Relaxed structures: R-3m Y2C(0001) on I4/mcm CuAl2(110)

7 cells of Y2C(0001) on 4 of CuAl2(110), with [5-4-10] along [001]; the film is strained by +2.4% and +0.3% in the plane and −0.7% along its normal. The learned potential PET-MAD placed the film on the substrate, for up to three pairs of terminations. DFT then relaxed up to 6 Å on each side of the interface, with the rest of the substrate held and the rest of the film rigid, and the same atoms of each slab alone.

The interface (48 Al, 14 C, 24 Cu and 28 Y atoms), relaxed in r2SCAN+rVV10:
114
Lattice="9.5824 0 0 4.7912 8.4711 0 0 0 35.84" pbc="T T F"
Al 4.783 0.748 6.911
Al 9.574 0.748 6.911
Al 4.786 3.498 6.909
Al 9.577 3.498 6.909
Al 7.179 4.984 6.911
Al 11.97 4.984 6.911
Al 7.182 7.733 6.909
Al 11.973 7.733 6.909
Al 2.391 2.121 8.16
Al 7.183 2.121 8.16
Al 4.787 6.357 8.16
Al 9.578 6.357 8.16
Cu 1.195 0.005 9.046
Cu 3.589 0.005 9.048
Cu 5.986 0.005 9.046
Cu 8.381 0.005 9.048
Cu 3.59 4.241 9.046
Cu 5.985 4.24 9.048
Cu 8.381 4.241 9.046
Cu 10.776 4.24 9.048
Al 4.786 2.123 9.749
Al 9.577 2.123 9.749
Al 7.181 6.359 9.749
Al 11.973 6.359 9.749
Al 2.392 0.781 11.144
Al 7.184 0.781 11.144
Al 2.393 3.469 11.142
Al 7.185 3.469 11.142
Al 4.788 5.017 11.144
Al 9.579 5.017 11.144
Al 4.789 7.705 11.142
Al 9.58 7.705 11.142
Al 4.791 2.118 12.469
Al 9.582 2.118 12.469
Al 7.187 6.353 12.469
Al 11.978 6.353 12.469
Cu 1.205 0.003 13.217
Cu 8.378 0.008 13.21
Cu 3.6 4.242 13.217
Cu 5.99 4.247 13.232
Cu 8.377 4.238 13.213
Cu 10.786 4.232 13.215
Cu 8.382 8.464 13.235
Cu 10.772 8.465 13.217
Al 2.405 2.123 13.981
Al 7.178 2.117 13.971
Al 9.584 6.345 13.979
Al 4.786 6.366 13.972
Al 4.791 0.749 15.313
Al 9.586 0.685 15.279
Al 4.797 3.487 15.31
Al 9.573 3.554 15.277
Al 7.203 4.983 15.35
Al 11.984 4.981 15.305
Al 11.976 7.739 15.31
Al 7.171 7.73 15.352
Al 7.129 2.118 16.631
Al 9.577 6.312 16.63
Al 4.801 6.402 16.617
Al 2.462 2.119 16.651
Cu 5.975 4.248 17.426
Cu 3.615 4.285 17.413
Cu 10.763 8.428 17.42
Cu 8.407 8.457 17.436
Cu 8.368 0.033 17.522
Al 9.581 2.122 17.453
Cu 10.802 4.209 17.506
Cu 1.19 0.018 17.568
Cu 8.402 4.228 17.571
Al 11.984 6.355 17.738
Al 4.8 2.12 17.809
Al 7.185 6.356 17.845
Y 10.164 5.748 20.114
Y 4.234 6.956 20.106
Y 6.236 0.862 20.201
Y 3.388 3.391 20.202
Y 6.835 4.463 20.244
Y 9.591 2.119 20.319
Y 7.561 8.245 20.254
C 10.934 3.749 21.528
C 4.795 4.943 21.516
C 11.651 7.365 21.5
C 0.713 0.113 21.567
C 4.122 1.337 21.558
C 7.55 2.502 21.555
C 8.218 6.157 21.558
Y 12.316 5.382 22.811
Y 8.224 0.467 22.879
Y 2.071 1.731 22.907
Y 5.466 2.911 22.875
Y 8.911 4.157 22.896
Y 6.175 6.553 22.862
Y 9.611 7.759 22.858
Y 0.706 0.138 26.219
Y 4.129 1.348 26.219
Y 7.551 2.558 26.219
Y 10.973 3.768 26.219
Y 4.813 4.979 26.219
Y 8.235 6.189 26.219
Y 11.658 7.399 26.219
C 8.23 0.541 27.597
C 2.07 1.751 27.597
C 5.492 2.961 27.597
C 8.915 4.171 27.597
C 12.337 5.381 27.597
C 6.177 6.592 27.597
C 9.599 7.802 27.597
Y 6.179 0.944 28.87
Y 9.602 2.154 28.87
Y 3.442 3.364 28.87
Y 6.864 4.574 28.87
Y 10.286 5.784 28.87
Y 4.126 6.995 28.87
Y 7.548 8.205 28.87

The strained slab of R-3m Y2C(0001) alone (14 C and 28 Y atoms), relaxed in r2SCAN+rVV10:
42
Lattice="9.5824 0 0 4.7912 8.4711 0 0 0 22.4" pbc="T T F"
Y 6.153 0.901 6.94
Y 9.575 2.111 6.94
Y 3.415 3.322 6.94
Y 6.837 4.532 6.94
Y 10.259 5.742 6.94
Y 4.099 6.952 6.94
Y 7.522 8.162 6.94
C 0.669 0.092 8.121
C 4.091 1.302 8.121
C 7.514 2.512 8.121
C 10.936 3.723 8.121
C 4.776 4.933 8.121
C 8.198 6.143 8.121
C 11.62 7.353 8.121
Y 8.203 0.501 9.583
Y 2.043 1.711 9.583
Y 5.465 2.921 9.583
Y 8.888 4.131 9.583
Y 12.31 5.341 9.583
Y 6.15 6.552 9.583
Y 9.572 7.762 9.583
Y 0.691 0.118 12.878
Y 4.113 1.328 12.878
Y 7.535 2.538 12.878
Y 10.958 3.748 12.878
Y 4.797 4.958 12.878
Y 8.22 6.168 12.878
Y 11.642 7.378 12.878
C 8.214 0.521 14.256
C 2.054 1.731 14.256
C 5.476 2.941 14.256
C 8.899 4.151 14.256
C 12.321 5.361 14.256
C 6.161 6.571 14.256
C 9.583 7.782 14.256
Y 6.164 0.924 15.529
Y 9.586 2.134 15.529
Y 3.426 3.344 15.529
Y 6.848 4.554 15.529
Y 10.27 5.764 15.529
Y 4.11 6.974 15.529
Y 7.533 8.184 15.529

The interface (48 Al, 14 C, 24 Cu and 28 Y atoms), relaxed in r2SCAN+rVV10:
114
Lattice="9.5824 0 0 4.7912 8.4711 0 0 0 35.84" pbc="T T F"
Al 4.788 2.121 6.841
Al 9.579 2.121 6.841
Al 7.183 6.357 6.841
Al 11.975 6.357 6.841
Cu 1.197 0.002 7.279
Cu 3.594 0 7.276
Cu 5.989 0.002 7.279
Cu 8.385 0 7.276
Cu 3.593 4.237 7.279
Cu 5.99 4.236 7.276
Cu 8.384 4.237 7.279
Cu 10.781 4.236 7.276
Al 2.395 2.119 7.989
Al 7.186 2.119 7.989
Al 4.791 6.355 7.989
Al 9.582 6.355 7.989
Al 4.79 0.754 9.382
Al 9.581 0.754 9.382
Al 4.79 3.489 9.38
Al 9.581 3.489 9.38
Al 7.186 4.99 9.382
Al 11.977 4.99 9.382
Al 7.185 7.725 9.38
Al 11.976 7.725 9.38
Al 2.396 2.118 10.715
Al 7.187 2.118 10.715
Al 4.792 6.354 10.715
Al 9.583 6.354 10.715
Cu 1.198 0 11.467
Cu 3.593 0 11.467
Cu 5.989 0 11.467
Cu 8.385 0 11.467
Cu 3.593 4.236 11.467
Cu 5.989 4.236 11.467
Cu 8.385 4.236 11.467
Cu 10.78 4.236 11.467
Al 4.791 2.118 12.237
Al 9.582 2.118 12.237
Al 7.187 6.353 12.237
Al 11.978 6.353 12.237
Al 2.382 0.783 13.547
Al 4.802 5.012 13.534
Al 4.787 7.69 13.529
Al 7.141 0.775 13.552
Al 2.409 3.454 13.552
Al 7.236 3.462 13.557
Al 9.621 5.002 13.575
Al 9.547 7.702 13.567
Al 4.816 2.087 14.939
Al 9.574 2.149 14.94
Al 11.966 6.297 14.912
Al 7.211 6.401 14.918
Cu 1.139 0.043 15.604
Cu 3.661 4.189 15.601
Cu 6.053 4.275 15.579
Cu 13.123 8.428 15.566
Cu 3.553 0.028 15.703
Cu 10.831 4.205 15.724
Cu 8.43 4.28 15.709
Cu 10.743 8.421 15.694
Al 7.201 2.112 16.472
Al 4.789 6.35 16.504
Al 2.408 2.119 16.593
Al 9.577 6.353 16.669
Al 9.228 0.647 17.705
Al 5.146 3.543 17.7
Al 7.202 5.356 17.695
Al 11.956 7.345 17.671
Al 4.773 0.694 17.833
Al 9.607 3.502 17.841
Al 2.71 4.634 17.805
Al 6.907 8.076 17.793
Y 4.771 6.336 20.004
Y 6.827 0.327 20.328
Y 10.31 1.527 20.309
Y 4.038 2.675 20.318
Y 7.513 3.856 20.317
Y 10.873 5.158 20.325
Y 8.25 7.509 20.347
C 8.197 1.895 21.638
C 5.449 4.291 21.593
C 12.29 6.77 21.585
C 6.179 7.955 21.608
C 4.779 0.682 21.706
C 2.035 3.121 21.661
C 8.879 5.514 21.678
Y 3.422 4.759 22.888
Y 6.779 5.928 22.892
Y 13.699 8.319 22.889
Y 2.714 1.076 22.982
Y 6.13 2.312 22.972
Y 9.563 3.505 22.977
Y 10.27 7.144 22.988
Y 4.78 0.717 26.312
Y 8.202 1.927 26.312
Y 2.042 3.137 26.312
Y 5.465 4.347 26.312
Y 8.887 5.558 26.312
Y 12.309 6.768 26.312
Y 6.149 7.978 26.312
C 2.721 1.12 27.69
C 6.144 2.33 27.69
C 9.566 3.54 27.69
C 3.406 4.75 27.69
C 6.828 5.96 27.69
C 10.25 7.171 27.69
C 13.673 8.381 27.69
Y 6.831 0.313 28.963
Y 10.253 1.523 28.963
Y 4.093 2.733 28.963
Y 7.515 3.943 28.963
Y 10.938 5.153 28.963
Y 4.778 6.363 28.963
Y 8.2 7.574 28.963
